Relaxed crystal structures

GeSiO4 (P3121), relaxed in r2SCANh:
{"group": "P3_121", "cell": {"a": 4.948, "c": 11.04}, "sites": [["Ge", "3a", 0.4581, 0, "1/3"], ["Si", "3b", 0.4591, 0, "5/6"], ["O", "6c", 0.4062, 0.2977, 0.3879], ["O", "6c", 0.4071, 0.2798, 0.8804]]}

CdZn4O5 (Cmc21), relaxed in HSE06:
{"group": "Cmc2_1", "cell": {"a": 16.708, "b": 5.739, "c": 5.291}, "sites": [["Cd", "4a", 0, 0.3213, 0], ["Zn", "8b", 0.2039, 0.3343, 0.0055], ["Zn", "8b", 0.3944, 0.3349, 0.0057], ["O", "4a", 0, 0.3026, 0.4205], ["O", "8b", 0.2004, 0.339, 0.3823], ["O", "8b", 0.3891, 0.3421, 0.3797]]}
